Relaxed crystal structures

BaAl2Se4 (Cccm), relaxed in r2SCAN+rVV10:
{"group": "Cccm", "cell": {"a": 6.192, "b": 11.355, "c": 11.383}, "sites": [["Ba", "4a", 0, 0, 0.25], ["Al", "8l", 0.0007, 0.2567, 0], ["Se", "8k", 0.25, 0.25, 0.1612], ["Se", "8l", 0.7595, 0.089, 0]]}

YbAl2Se4 (Cccm), relaxed in r2SCAN+rVV10:
{"group": "Cccm", "cell": {"a": 6.219, "b": 10.487, "c": 10.511}, "sites": [["Yb", "4a", 0, 0, 0.25], ["Al", "8l", 0.0014, 0.2615, 0], ["Se", "8k", 0.25, 0.25, 0.1739], ["Se", "8l", 0.7675, 0.0769, 0]]}

Ba2SiSe4 (Pnma), relaxed in r2SCAN+rVV10:
{"group": "Pnma", "cell": {"a": 9.452, "b": 7.031, "c": 12.449}, "sites": [["Ba", "4c", 0.6422, 0.25, 0.3927], ["Ba", "4c", 0.9596, 0.25, 0.6636], ["Si", "4c", 0.2438, 0.25, 0.4333], ["Se", "4c", 0.0088, 0.25, 0.3901], ["Se", "4c", 0.285, 0.25, 0.6114], ["Se", "8d", 0.3451, 0.9863, 0.3675]]}

KSi2Se4 (C2/m), relaxed in r2SCAN+rVV10:
{"group": "C2/m", "cell": {"a": 11.967, "b": 8.65, "c": 9.75, "beta": 123.95}, "sites": [["K", "2b", 0, 0.5, 0], ["K", "2d", 0, 0.5, 0.5], ["Si", "4i", 0.049, 0, 0.886], ["Si", "4i", 0.1085, 0, 0.6215], ["Se", "4i", 0.1632, 0, 0.1692], ["Se", "4i", 0.2788, 0, 0.601], ["Se", "8j", 0.1069, 0.1989, 0.7864]]}

CaAl2Se4 (I-4), relaxed in r2SCAN+rVV10:
{"group": "I-4", "cell": {"a": 6.579, "c": 8.361}, "sites": [["Ca", "2a", 0, 0, 0], ["Al", "2b", 0, 0, 0.5], ["Al", "2c", 0, 0.5, 0.25], ["Se", "8g", 0.275, 0.2951, 0.1537]]}

BaAl2Se4 (I-4), relaxed in r2SCAN+rVV10:
{"group": "I-4", "cell": {"a": 6.965, "c": 8.45}, "sites": [["Ba", "2a", 0, 0, 0], ["Al", "2b", 0, 0, 0.5], ["Al", "2c", 0, 0.5, 0.25], ["Se", "8g", 0.2759, 0.3238, 0.1568]]}

MgB2Se4 (I-4), relaxed in HSEsol:
{"group": "I-4", "cell": {"a": 5.631, "c": 8.41}, "sites": [["Mg", "2a", 0, 0, 0], ["B", "2b", 0, 0, 0.5], ["B", "2c", 0, 0.5, 0.25], ["Se", "8g", 0.2666, 0.3127, 0.1394]]}

MgAl2Se4 (Pc), relaxed in r2SCAN+rVV10:
{"group": "Pn", "cell": {"a": 6.457, "b": 6.756, "c": 8.068, "beta": 90.19}, "sites": [["Mg", "2a", 0, 0.8349, 0.625], ["Al", "2a", 0.0045, 0.8239, 0.1287], ["Al", "2a", 0.002, 0.3256, 0.3768], ["Se", "2a", 0.3761, 0.804, 0.1324], ["Se", "2a", 0.4012, 0.8354, 0.6247], ["Se", "2a", 0.373, 0.3403, 0.3885], ["Se", "2a", 0.3641, 0.3448, 0.8638]]}

Cs2SiSe4 (C2/m), relaxed in HSEsol:
{"group": "C2/m", "cell": {"a": 15.162, "b": 7.565, "c": 10.056, "beta": 122.05}, "sites": [["Cs", "4i", 0.8405, 0, 0.2139], ["Cs", "4i", 0.5915, 0, 0.356], ["Si", "4i", 0.1551, 0, 0.1991], ["Se", "4i", 0.3113, 0, 0.2314], ["Se", "4i", 0.1247, 0, 0.3892], ["Se", "8j", 0.0878, 0.2437, 0.0365]]}
